Relaxed crystal structures

Co24Pt5 (I-43m), relaxed in r2SCAN:
{"group": "I-43m", "cell": {"a": 8.771}, "sites": [["Co", "24g", 0.0913, 0.0913, 0.2823], ["Co", "24g", 0.1422, 0.1422, 0.5293], ["Pt", "2a", 0, 0, 0], ["Pt", "8c", 0.3143, 0.3143, 0.3143]]}
